Relaxed structures from a DFT study of interstitial H near the interface of HfO2/SiO2 on Si(110)

They can include metastable forms and reference structures, such as a clean host or a free molecule. Learned potentials proposed many of the starting structures, and made any amorphous part.

A periodic cell (H5Hf34O130Si122, charge -1), relaxed in r2SCAN:
291
Lattice="10.8885 0 0 0 11.549 0 -0.6497 0.8591 35.8661" pbc="T T T"
Si 2.393 5.867 0.151
Si 6.71 7.952 0.23
Si 2.567 9.851 0.228
Si 6.759 3.953 0.344
Si 8.025 5.978 0.298
Si 1.16 7.92 0.295
Si 7.88 10.029 0.273
Si 2.568 2.139 0.428
Si 1.236 0.209 0.526
Si 6.48 0.379 0.467
Si 8.105 2.031 0.456
Si 1.096 3.95 0.501
Si 3.918 5.957 2.065
Si 5.306 7.897 2.161
Si 3.885 9.79 2.215
Si 9.317 9.854 2.221
Si 3.915 2.168 2.345
Si 5.344 4.055 2.263
Si 9.331 5.974 2.287
Si 10.713 7.916 2.267
Si 5.178 0.201 2.364
Si 10.777 0.157 2.428
Si 9.437 2.082 2.37
Si 10.688 4.047 2.416
Si 2.583 5.977 4.096
Si 6.613 7.886 4.144
Si 6.632 0.179 4.213
Si 2.537 2.146 4.247
Si 7.986 2.108 4.221
Si 6.654 4.059 4.214
Si 7.999 5.986 4.213
Si 1.181 7.886 4.193
Si 2.566 9.785 4.19
Si 7.99 9.803 4.176
Si 1.24 0.174 4.294
Si 1.199 4.076 4.281
Si 5.276 0.19 6.129
Si 10.715 0.182 6.148
Si 3.926 2.125 6.139
Si 5.28 4.051 6.123
Si 3.906 5.969 6.078
Si 9.353 5.978 6.138
Si 5.275 7.882 6.081
Si 10.734 7.885 6.137
Si 3.93 9.804 6.119
Si 9.349 9.801 6.121
Si 9.359 2.119 6.154
Si 10.718 4.056 6.2
Si 7.982 5.973 8.042
Si 6.601 7.878 8.017
Si 7.968 9.798 8.048
Si 1.217 11.731 8.022
Si 6.623 0.193 8.054
Si 2.567 2.119 8.061
Si 7.994 2.12 8.088
Si 1.202 4.038 8.125
Si 6.629 4.041 8.053
Si 2.573 5.953 8.055
Si 1.22 7.893 8.054
Si 2.579 9.812 8.06
Si 9.405 5.985 9.907
Si 5.24 7.874 9.943
Si 10.688 11.716 9.861
Si 3.885 2.125 10.014
Si 9.394 2.111 10.003
Si 5.303 4.016 10.001
Si 3.908 5.919 10.024
Si -0.145 7.908 9.964
Si 3.902 9.816 10.031
Si 9.339 9.804 9.968
Si 5.264 11.741 9.976
Si -0.169 4.06 10.06
Si 1.109 11.719 11.748
Si 2.354 2.156 11.839
Si 6.846 4.007 11.807
Si 8.082 5.983 11.802
Si 6.693 7.863 11.772
Si 1.235 7.857 11.875
Si 8.026 9.808 11.94
Si 6.661 11.757 11.859
Si 8.106 2.043 11.979
Si 2.537 5.928 11.982
Si 2.513 9.833 11.973
Si 1.016 4.058 12.122
Si 5.357 4.082 13.527
Si 5.14 0.427 13.612
Si 3.814 2.327 13.59
Si 5.375 7.991 13.673
Si -0.136 11.698 13.704
Si 4.058 5.992 13.8
Si 9.273 5.984 13.81
Si -0.077 7.768 13.79
Si 9.486 9.672 13.846
Si 4.092 9.909 13.754
Si 9.215 1.88 14.119
Si 10.433 3.976 14.155
O 1.237 11.838 14.664
H 5.846 0.705 14.865
H 8.278 6.204 14.897
O 6.366 8.315 14.938
O 3.26 2.768 15.113
O 5.61 3.931 15.196
O 0.841 7.784 15.186
O 3.488 5.459 15.286
O 8.756 9.312 15.286
O 8.228 1.459 15.395
O 3.864 9.686 15.379
O 0.248 4.211 15.653
Si 4.083 4.011 15.847
Si 7.27 9.206 15.936
O 6.839 10.769 16.088
Si 1.246 11.519 16.242
O 0.425 10.131 16.376
Si 7.606 0.559 16.629
Si 0.918 8.602 16.576
Si 3.443 9.896 16.909
O 2.692 11.336 16.924
O 0.491 1.137 16.997
Si -0.146 4.48 17.194
O 2.414 8.663 17.192
O 9.386 5.364 17.333
O 7.176 8.464 17.344
O 4.024 3.893 17.429
O 6.517 1.388 17.519
O 8.783 11.626 17.63
O -0.06 7.999 17.678
O 10.395 3.142 18.023
O 1.042 5.238 17.988
O 4.529 9.914 18.103
Si 0.461 1.907 18.399
O 7.037 5.868 18.608
Si 8.624 5.734 18.694
O 1.919 2.296 18.997
Si 6.498 1.78 19.107
O 8.974 7.307 19.152
Hf 6.842 7.912 19.192
Si 10.47 7.98 19.238
O 7.295 3.146 19.324
Hf 3.643 3.694 19.361
Hf 9.098 11.108 19.503
O -0.123 0.987 19.631
Si 1.237 5.517 19.599
O 4.99 2.033 19.739
O 4.769 7.892 19.66
Si 4.225 9.468 19.662
O 2.822 5.55 19.822
O 7.702 9.607 19.861
O 7.243 0.592 19.968
O 0.58 6.962 19.986
O 10.37 9.424 19.96
O 8.984 4.961 20.072
O 2.724 9.78 20.115
O 0.56 4.338 20.465
O 5.018 4.767 20.484
Hf 6.989 4.523 20.724
O 5.226 10.112 20.75
O 6.716 6.695 20.989
Hf 1.593 1.445 21.075
O 2.985 2.936 21.135
Hf 4.493 6.624 21.431
O 9.018 11.275 21.532
Hf 6.901 10.751 21.634
O 3.163 12.007 21.759
Hf 10.086 4.644 21.922
Hf 4.58 2.076 21.994
O 6.379 3.037 22.049
O 3.081 7.945 22.009
O 0.707 11.176 21.991
O 9.548 7.414 22.086
Hf 2.481 9.977 22.137
Hf 9.986 9.409 22.236
O 8.067 5.004 22.524
O 7.779 9.167 22.55
O 5.647 11.994 22.644
O 9.445 2.86 22.681
O 1.01 2.134 22.831
O 3.398 5.54 22.767
Hf 7.73 7.099 22.817
O 0.941 8.76 22.946
O 0.524 5.515 22.981
O 5.602 7.349 23.081
Hf 10.121 0.856 23.253
Hf 1.779 6.952 23.448
O 3.764 2.863 23.717
O 3.787 10.02 23.725
Hf 7.568 2.907 23.762
O 8.227 0.976 23.895
O 9.746 10.456 23.887
O 6.001 4.642 24.433
Hf 4.032 4.819 24.517
Hf 4.879 8.502 24.613
O 6.311 10.103 24.593
Hf 4.985 11.658 24.626
Hf 1.905 2.269 24.744
O 6.058 1.855 24.82
O 8.346 6.744 24.753
O 3.326 7.067 24.811
O 0.185 1.118 25.023
O 2.073 4.256 25.219
O 3.14 0.764 25.263
O 0.658 6.795 25.349
Hf 8.269 10.508 25.482
O 7.984 3.504 25.645
O 5.868 7.039 25.95
Hf 7.16 5.428 26.028
O 9.773 9.259 26.049
Hf 9.797 7.364 26.133
O 4.446 9.19 26.487
O 8.867 12.027 26.52
O 3.896 5.357 26.606
O 5.285 11.791 26.67
Hf 6.476 2.292 26.777
Hf 1.746 5.633 26.76
O 1.599 2.067 26.889
O 7.34 9.755 27.074
Hf -0.103 12.067 27.081
O 4.436 2.553 27.207
O 8.587 6.146 27.323
O 1.75 10.851 27.346
Hf 3.262 0.815 27.427
O 6.272 4.234 27.415
Hf 4.408 7.335 27.365
O 2.39 7.493 27.55
O 0.135 4.694 27.569
O -0.169 7.474 28.01
Hf 5.758 10.221 28.063
Hf 1.158 9.051 28.233
Hf 4.413 4.201 28.411
O 6.861 1.534 28.536
O -0.403 1.764 28.514
O 2.464 4.583 28.463
O -0.417 10.467 28.543
Hf 1.049 3.073 28.716
O 5.083 8.488 28.868
Hf 9.785 5.75 28.99
O 4.959 6.064 28.96
O 4.229 11.479 29.03
O 2.656 1.912 29.287
O 8.219 4.81 29.784
H 6.455 10.282 29.762
O 8.416 11.57 29.871
Si 7.387 1.221 30.03
O 1.821 8.993 30.029
Si 9.736 10.725 29.973
O 0.177 4.389 30.129
O 4.744 3.351 30.304
Hf 5.362 7.312 30.547
O 9.343 9.302 30.539
Hf 4.173 1.181 30.589
O 8.3 2.394 30.649
O 9.795 6.831 30.66
O 7.254 7.602 30.88
O 6.087 1.023 30.973
O -0.09 11.473 30.952
Si 8.148 3.917 31.119
Si 8.79 7.961 31.204
O 4.04 8.469 31.432
Si 2.446 8.571 31.475
O 4.776 5.689 31.642
O 0.457 2.405 31.678
Si 0.051 3.98 31.708
Si 5.185 4.155 31.693
O 1.824 7.133 31.902
O 6.779 4.08 31.962
O 9.402 4.206 32.147
Si -0.067 0.951 32.18
O 3.389 11.841 32.165
O 1.135 4.735 32.642
O 1.981 9.622 32.612
O 4.408 3.199 32.789
O 8.842 8.254 32.806
O 9.369 1.075 32.892
Si 1.323 6.269 33.149
Si 2.368 11.09 33.159
O 1.006 11.961 33.259
O -0.141 6.69 33.661
Si 9.562 7.671 34.094
Si 8.947 1.129 34.442
Si 4.338 3.104 34.406
O 2.304 6.453 34.458
O 2.843 10.893 34.721
O 8.12 2.477 34.844
O 8.133 11.317 34.816
O 2.795 3.095 34.894
H 5.147 8.755 34.915
O 5.015 1.726 34.96
O 5.091 4.443 34.956
O 8.492 6.818 34.961
O 10.219 8.861 34.993
H -0.502 4.63 35.233
O -0.584 1.223 35.278

A periodic cell (H5Hf34O130Si122, charge -1), relaxed in r2SCAN:
291
Lattice="10.8885 0 0 0 11.549 0 -0.6497 0.8591 35.8661" pbc="T T T"
Si 2.371 5.838 0.095
Si 6.731 7.927 0.233
Si 2.516 9.819 0.188
Si 1.108 7.881 0.252
Si 7.886 10.017 0.298
Si 2.568 2.12 0.45
Si 6.721 3.928 0.386
Si 8.011 5.927 0.371
Si 1.22 0.203 0.516
Si 6.469 0.355 0.491
Si 8.078 2.023 0.501
Si 1.087 3.923 0.497
Si 3.894 5.948 2.041
Si 5.298 7.88 2.153
Si 3.857 9.767 2.186
Si 9.311 9.837 2.242
Si 5.311 4.045 2.288
Si 9.316 5.957 2.343
Si 10.701 7.894 2.261
Si 10.769 0.141 2.428
Si 5.157 0.175 2.374
Si 3.905 2.149 2.368
Si 9.433 2.071 2.391
Si 10.686 4.036 2.423
Si 2.577 5.973 4.092
Si 6.622 0.167 4.22
Si 7.976 2.1 4.235
Si 6.642 4.052 4.229
Si 1.172 7.877 4.19
Si 6.597 7.879 4.153
Si 2.562 9.772 4.184
Si 7.982 9.792 4.194
Si 1.234 0.161 4.296
Si 2.527 2.134 4.265
Si 1.196 4.07 4.289
Si 7.985 5.98 4.255
Si 5.274 0.188 6.139
Si 5.275 4.049 6.139
Si 3.903 5.969 6.08
Si 5.271 7.882 6.099
Si 10.733 7.885 6.145
Si 3.925 9.803 6.122
Si 9.345 9.798 6.138
Si 10.712 0.178 6.157
Si 3.922 2.122 6.154
Si 9.356 2.117 6.165
Si 10.716 4.057 6.211
Si 9.35 5.978 6.166
Si 6.601 7.885 8.04
Si 1.218 11.736 8.032
Si 6.627 0.199 8.063
Si 2.569 2.124 8.078
Si 7.999 2.126 8.102
Si 1.205 4.046 8.136
Si 6.631 4.047 8.067
Si 2.577 5.961 8.063
Si 7.984 5.981 8.068
Si 1.224 7.9 8.061
Si 2.583 9.819 8.069
Si 7.97 9.803 8.069
Si 9.414 6.004 9.928
Si 10.697 11.727 9.878
Si 3.89 2.137 10.03
Si 9.407 2.125 10.014
Si 5.31 4.029 10.016
Si 3.914 5.934 10.036
Si -0.135 7.925 9.978
Si 5.248 7.888 9.976
Si 3.91 9.829 10.042
Si 9.346 9.816 9.987
Si 5.271 11.754 9.985
Si -0.16 4.078 10.075
Si 6.869 4.028 11.813
Si 8.096 6.012 11.824
Si 6.698 7.886 11.817
Si 1.119 11.73 11.768
Si 2.358 2.173 11.856
Si 1.245 7.886 11.892
Si 6.68 11.778 11.86
Si 8.125 2.061 11.99
Si 2.546 5.956 11.995
Si 8.038 9.826 11.965
Si 2.538 9.855 11.994
Si 1.028 4.082 12.137
Si 5.371 4.116 13.52
Si 5.169 0.466 13.611
Si 3.831 2.357 13.593
Si 5.402 8.024 13.742
Si -0.121 11.7 13.73
Si 4.075 6.028 13.81
Si 9.294 6.02 13.829
Si -0.052 7.807 13.821
Si 4.126 9.951 13.78
Si 9.482 9.689 13.888
Si 9.244 1.903 14.13
Si 10.437 4.005 14.163
O 1.262 11.797 14.68
H 5.889 0.757 14.853
H 8.295 6.233 14.913
O 6.36 8.333 15.04
O 3.288 2.792 15.122
O 5.636 3.962 15.184
O 0.897 7.855 15.197
O 3.503 5.48 15.287
O 8.752 9.326 15.327
O 8.261 1.503 15.412
O 3.904 9.778 15.407
O 0.22 4.245 15.672
Si 4.114 4.039 15.844
Si 7.274 9.257 16.012
O 6.857 10.831 16.097
Si 1.275 11.543 16.27
O 0.452 10.161 16.474
Si 7.651 0.601 16.65
Si 0.99 8.634 16.61
Si 3.501 9.965 16.946
O 0.538 1.21 16.964
O 2.717 11.388 16.968
Si -0.206 4.503 17.207
O 2.492 8.712 17.21
O 9.324 5.386 17.341
O 4.087 3.936 17.425
O 7.197 8.6 17.462
O 6.604 1.451 17.566
O 8.841 11.625 17.613
O 0.059 7.962 17.709
O 10.363 3.15 18.025
O 0.971 5.248 18.018
O 4.597 10.012 18.125
Si 0.515 1.974 18.372
Si 8.629 5.829 18.718
O 7.043 5.999 18.714
O 1.965 2.399 18.963
Si 6.59 1.88 19.145
O 9.031 7.394 19.139
O 7.308 3.289 19.341
Si -0.332 7.988 19.263
Hf 6.921 8.062 19.349
Hf 3.713 3.773 19.355
Hf 9.232 11.124 19.475
O -0.021 1.02 19.602
Si 1.204 5.467 19.631
O 4.824 8.008 19.729
Si 4.373 9.617 19.713
O 5.067 2.086 19.776
O 2.79 5.533 19.791
O 7.426 0.732 19.992
O -0.356 9.444 19.963
O 7.911 9.678 20.025
O 9.018 5.064 20.094
O 0.574 6.918 20.055
O 2.872 9.917 20.176
O 0.537 4.281 20.505
O 5.033 4.913 20.497
Hf 7.006 4.685 20.742
O 5.479 10.24 20.699
Hf 1.621 1.543 21.054
O 3.017 3.021 21.122
O 6.766 6.861 21.093
Hf 4.576 6.748 21.479
O 9.238 11.326 21.495
Hf 7.104 11.049 21.736
O 3.173 0.557 21.79
Hf 4.588 2.158 21.991
O 6.366 3.135 22.046
Hf 10.07 4.713 21.959
O 0.776 11.274 22.019
O 9.49 7.502 22.07
O 3.156 8.041 22.074
Hf 10.036 9.446 22.233
Hf 2.501 10.07 22.154
O 8.048 5.071 22.52
O 5.569 12.043 22.638
O 0.975 2.224 22.791
O 3.447 5.637 22.793
O 7.863 9.443 22.789
O 9.465 2.983 22.864
O 0.547 5.632 22.912
O 0.968 8.807 22.911
Hf 7.83 7.198 23.07
Hf 10.133 0.934 23.187
O 5.68 7.389 23.177
O 8.053 0.945 23.342
Hf 1.8 7.013 23.469
O 3.757 2.93 23.741
Hf 7.533 2.955 23.746
O 3.767 10.031 23.774
O 9.911 10.563 23.919
O 6.006 4.6 24.473
Hf 4.032 4.868 24.53
Hf 4.865 8.492 24.625
Hf 4.906 11.678 24.552
Hf 1.873 2.364 24.717
O 6.229 10.108 24.695
O 6.071 1.818 24.846
O 8.51 6.227 24.766
O 3.34 7.124 24.876
O 0.134 1.191 25.018
Hf 8.277 10.108 25.046
O 3.067 0.785 25.172
O 2.039 4.39 25.16
O 0.625 6.881 25.304
O 7.958 3.361 25.705
O 5.891 6.996 25.984
Hf 9.691 7.438 25.991
Hf 7.174 5.322 26.084
O 8.619 11.785 26.173
O 10.116 9.429 26.305
O 3.887 5.348 26.63
O 4.534 9.2 26.579
O 5.115 11.704 26.585
O 1.774 2.231 26.772
Hf 6.497 2.151 26.778
Hf 1.643 5.684 26.78
Hf -0.412 11.672 26.785
O 7.46 9.604 27.164
Hf 3.12 0.752 27.333
O 8.506 6.267 27.346
O 1.631 10.804 27.268
O 4.483 2.405 27.358
Hf 4.436 7.299 27.406
O 6.276 4.084 27.476
O 0.037 4.603 27.464
O 2.429 7.513 27.539
H 8.267 9.737 27.684
O -0.097 7.271 27.913
Hf 5.652 10.262 27.918
O -0.457 1.549 28.123
Hf 0.995 8.997 28.101
O 6.829 0.928 28.383
Hf 4.332 4.149 28.355
O 2.372 4.488 28.398
Hf 0.904 2.927 28.501
O 10.248 10.299 28.644
Hf 9.733 5.669 28.892
O 5.261 8.534 28.885
O 4.912 6.037 28.979
O 4.186 11.343 28.975
O 2.474 1.726 29.216
O 8.196 4.607 29.639
O 1.702 8.955 29.925
Si 7.277 0.927 29.951
O 0.121 4.221 30.023
O 8.094 11.08 30.048
Si 9.635 10.577 30.107
O 4.573 3.273 30.287
O 8.25 2.134 30.381
Hf 3.994 1.119 30.496
Hf 5.363 7.245 30.547
O 9.673 6.713 30.598
O 5.934 0.878 30.835
O 7.236 7.762 30.764
Si 8.126 3.663 30.931
O 9.569 9.22 30.934
O -0.292 11.62 30.86
Si 8.766 7.861 31.26
O 3.951 8.377 31.289
Si 2.351 8.508 31.343
Si 0.028 3.883 31.614
Si 5.172 4.023 31.65
O 4.926 5.598 31.653
O 0.512 2.343 31.759
O 6.76 3.769 31.784
O 1.748 7.073 31.814
O 9.343 3.976 31.99
O 3.248 11.815 32.104
Si -0.152 0.94 32.192
O 1.059 4.705 32.55
O 1.955 9.536 32.529
O 4.401 3.152 32.807
O 9.286 1.118 32.9
O 8.614 7.937 32.881
Si 1.272 6.222 33.081
Si 2.272 11.004 33.103
O 0.856 11.778 33.225
O -0.181 6.63 33.626
Si 9.5 7.536 34.136
Si 4.334 3.075 34.422
O 2.259 6.41 34.389
Si 8.926 1.165 34.468
O 2.77 10.834 34.661
O 8.081 2.495 34.879
O 2.79 3.071 34.91
H 5.176 8.727 34.912
O 8.156 11.332 34.861
O 5.009 1.697 34.978
O 5.086 4.415 34.971
O 10.154 8.791 34.951
O 8.552 6.665 35.112
O -0.573 1.298 35.248
H -0.502 4.564 35.229

A periodic cell (H5Hf34O130Si122, charge -1), relaxed in r2SCAN:
291
Lattice="10.8885 0 0 0 11.549 0 -0.6497 0.8591 35.8661" pbc="T T T"
Si 2.389 5.857 0.112
Si 6.738 7.953 0.232
Si 2.542 9.847 0.205
Si 8.028 5.96 0.342
Si 1.142 7.908 0.273
Si 7.901 10.038 0.296
Si 2.584 2.142 0.444
Si 6.745 3.951 0.37
Si 1.236 0.225 0.519
Si 6.486 0.377 0.486
Si 8.097 2.042 0.493
Si 1.1 3.945 0.502
Si 3.913 5.964 2.048
Si 5.312 7.9 2.155
Si 3.878 9.789 2.197
Si 9.326 9.854 2.24
Si 5.335 4.064 2.279
Si 9.333 5.975 2.322
Si 10.719 7.912 2.267
Si 5.176 0.198 2.373
Si 10.78 0.161 2.426
Si 9.443 2.089 2.39
Si 3.921 2.17 2.362
Si 10.697 4.052 2.424
Si 2.59 5.987 4.094
Si 6.636 0.183 4.221
Si 7.989 2.115 4.236
Si 6.656 4.068 4.225
Si 8.001 5.995 4.24
Si 1.187 7.892 4.196
Si 6.613 7.894 4.151
Si 2.574 9.789 4.187
Si 7.996 9.807 4.192
Si 1.246 0.178 4.294
Si 2.542 2.151 4.259
Si 1.208 4.084 4.289
Si 5.285 0.199 6.138
Si 5.287 4.061 6.135
Si 3.914 5.98 6.081
Si 5.283 7.894 6.094
Si 10.744 7.896 6.147
Si 3.936 9.814 6.123
Si 9.357 9.81 6.136
Si 10.724 0.191 6.154
Si 3.934 2.134 6.151
Si 9.368 2.129 6.165
Si 10.727 4.068 6.21
Si 9.361 5.99 6.157
Si 1.227 0.195 8.031
Si 6.611 7.893 8.035
Si 6.635 0.207 8.063
Si 2.578 2.132 8.073
Si 8.007 2.134 8.101
Si 1.213 4.054 8.135
Si 6.64 4.055 8.064
Si 2.585 5.968 8.06
Si 7.993 5.989 8.06
Si 1.233 7.908 8.064
Si 2.591 9.827 8.069
Si 7.979 9.812 8.066
Si 9.421 6.008 9.922
Si 10.703 11.731 9.876
Si 3.897 2.141 10.026
Si 9.413 2.129 10.014
Si 5.317 4.033 10.012
Si 3.921 5.938 10.032
Si -0.128 7.93 9.979
Si 5.254 7.893 9.966
Si 3.916 9.834 10.043
Si 9.352 9.821 9.985
Si 5.278 11.758 9.985
Si -0.155 4.081 10.073
Si 6.873 4.028 11.811
Si 8.099 6.012 11.817
Si 6.703 7.887 11.805
Si 1.123 11.732 11.766
Si 2.363 2.174 11.85
Si 1.249 7.887 11.895
Si 6.685 11.778 11.861
Si 8.13 2.061 11.991
Si 2.548 5.956 11.987
Si 8.043 9.826 11.962
Si 2.542 9.857 11.996
Si 1.032 4.081 12.135
Si 5.374 4.117 13.516
Si 5.173 0.466 13.614
Si 3.835 2.356 13.587
Si 5.4 8.023 13.724
Si -0.118 11.694 13.729
Si 4.075 6.027 13.798
Si 9.293 6.012 13.823
Si -0.051 7.796 13.823
Si 4.128 9.952 13.782
Si 9.486 9.682 13.886
Si 9.244 1.893 14.134
Si 10.438 3.997 14.162
O 1.262 11.789 14.681
H 5.891 0.762 14.856
H 8.293 6.226 14.906
O 6.369 8.324 15.013
O 3.284 2.794 15.112
O 5.632 3.965 15.182
O 0.882 7.831 15.208
O 3.499 5.484 15.275
O 8.756 9.318 15.325
O 8.263 1.487 15.415
O 3.914 9.775 15.412
O 0.219 4.239 15.672
Si 4.107 4.043 15.835
Si 7.274 9.24 15.999
O 6.855 10.813 16.093
Si 1.266 11.528 16.271
O 0.447 10.144 16.467
Si 0.983 8.619 16.617
Si 7.647 0.583 16.65
Si 3.496 9.954 16.947
O 0.518 1.189 16.964
O 2.707 11.375 16.971
Si -0.218 4.491 17.206
O 2.49 8.697 17.202
O 9.313 5.375 17.333
O 4.068 3.94 17.415
O 7.182 8.561 17.437
O 6.591 1.429 17.561
O 8.83 11.609 17.623
O 0.056 7.961 17.73
O 10.339 3.136 18.015
O 0.952 5.234 18.028
O 4.585 9.998 18.135
Si 0.484 1.956 18.369
Si 8.615 5.808 18.711
O 7.027 5.967 18.703
O 1.935 2.391 18.954
Si 6.571 1.856 19.141
O 9.01 7.374 19.134
O 7.298 3.26 19.337
Hf 3.684 3.766 19.34
Hf 6.892 8.029 19.323
Si 10.532 7.974 19.277
Hf 9.195 11.098 19.49
O -0.052 1.009 19.606
Si 1.183 5.456 19.64
O 4.799 7.98 19.718
Si 4.338 9.585 19.716
O 5.04 2.078 19.754
O 2.77 5.528 19.796
O 7.384 0.704 20.003
O 10.486 9.421 19.991
O 7.847 9.663 19.981
O 9.002 5.045 20.089
O 0.549 6.903 20.07
O 2.827 9.866 20.16
O 0.518 4.273 20.519
O 5.013 4.891 20.487
Hf 6.989 4.662 20.73
O 5.416 10.208 20.732
Hf 1.587 1.544 21.049
O 2.986 3.016 21.108
O 6.741 6.84 21.085
Hf 4.562 6.725 21.473
O 9.191 11.279 21.509
O 3.138 0.537 21.747
Hf 7.055 10.996 21.742
Hf 4.567 2.144 21.951
O 6.347 3.112 22.026
Hf 10.043 4.717 21.964
O 0.735 11.26 22.027
O 9.48 7.435 22.088
O 3.144 8.022 22.093
Hf 2.454 10.057 22.135
Hf 9.988 9.408 22.284
O 8.017 5.044 22.515
O 5.535 12.047 22.611
O 7.833 9.375 22.731
O 0.969 2.205 22.799
O 9.438 2.949 22.812
O 3.432 5.609 22.788
O 0.943 8.777 22.915
O 0.537 5.589 22.952
Hf 7.801 7.175 23.07
Hf 10.104 0.896 23.181
O 5.647 7.356 23.179
O 8.031 0.897 23.375
Hf 1.786 6.991 23.461
O 3.751 2.894 23.722
Hf 7.519 2.928 23.722
O 3.688 10.038 23.769
O 9.886 10.539 23.958
O 6.008 4.562 24.458
Hf 4.042 4.829 24.508
O 6.165 10.113 24.541
Hf 4.865 11.694 24.523
Hf 4.8 8.505 24.586
Hf 1.857 2.339 24.711
O 6.06 1.805 24.826
O 8.5 6.178 24.755
O 3.294 7.091 24.891
O 0.098 1.237 24.994
Hf 8.173 10.172 25.103
O 3.041 0.774 25.188
O 2.057 4.343 25.174
O 0.601 6.876 25.341
O 7.962 3.329 25.676
O 5.902 6.956 25.958
Hf 9.649 7.361 25.983
Hf 7.164 5.277 26.077
O 8.678 11.864 26.204
O 9.991 9.449 26.364
O 4.529 9.173 26.534
O 3.926 5.324 26.609
O 5.144 11.686 26.553
Hf 1.72 5.672 26.742
O 1.667 2.13 26.796
Hf 6.519 2.098 26.754
O 7.393 9.624 26.938
Hf -0.355 11.915 26.856
H 9.539 9.539 27.23
O 4.473 2.395 27.309
O 8.522 6.209 27.33
O 1.623 10.804 27.267
Hf 3.146 0.723 27.351
Hf 4.483 7.295 27.381
O 6.315 4.025 27.481
O 0.099 4.697 27.499
O 2.438 7.487 27.574
Hf 5.805 10.222 27.837
O -0.209 7.449 27.982
O 10.348 1.727 28.206
Hf 1.097 9.002 28.177
Hf 4.389 4.125 28.346
O 6.818 0.9 28.384
O 2.426 4.476 28.375
Hf 0.962 2.98 28.553
O 10.318 10.424 28.587
O 5.339 8.51 28.845
Hf 9.769 5.712 28.917
O 4.962 6.02 28.947
O 4.187 11.346 28.956
O 2.487 1.74 29.224
O 8.238 4.631 29.643
Si 7.279 0.924 29.95
O 0.167 4.268 30.049
O 1.784 8.976 29.984
Si 9.647 10.599 30.045
O 8.107 11.084 30.051
O 4.606 3.254 30.269
O 8.243 2.144 30.359
Hf 4.019 1.081 30.48
Hf 5.419 7.235 30.514
O 9.734 6.668 30.678
O 9.622 9.172 30.739
O 7.293 7.711 30.776
O 5.953 0.869 30.853
Si 8.143 3.669 30.921
O -0.287 11.604 30.859
Si 8.828 7.866 31.24
O 4.029 8.371 31.303
Si 2.433 8.495 31.396
Si 0.042 3.891 31.632
Si 5.189 4.02 31.632
O 4.938 5.593 31.613
O 0.528 2.345 31.741
O 6.778 3.78 31.775
O 1.819 7.055 31.833
O 9.355 3.959 31.991
O 3.27 11.795 32.099
Si -0.134 0.937 32.18
O 1.054 4.708 32.593
O 2.025 9.506 32.591
O 4.414 3.168 32.799
O 9.309 1.124 32.894
O 8.715 8.093 32.851
Si 1.294 6.23 33.101
Si 2.302 11.003 33.117
O 0.876 11.763 33.204
O -0.153 6.685 33.626
Si 9.536 7.61 34.123
Si 4.35 3.094 34.413
O 2.278 6.415 34.411
Si 8.95 1.176 34.462
O 2.794 10.875 34.679
O 8.111 2.509 34.877
O 2.807 3.092 34.906
H 5.181 8.756 34.913
O 8.175 11.348 34.86
O 5.025 1.718 34.974
O 5.104 4.434 34.961
O 8.539 6.736 35.048
O 10.189 8.836 34.975
O -0.543 1.304 35.235
H -0.492 4.605 35.232
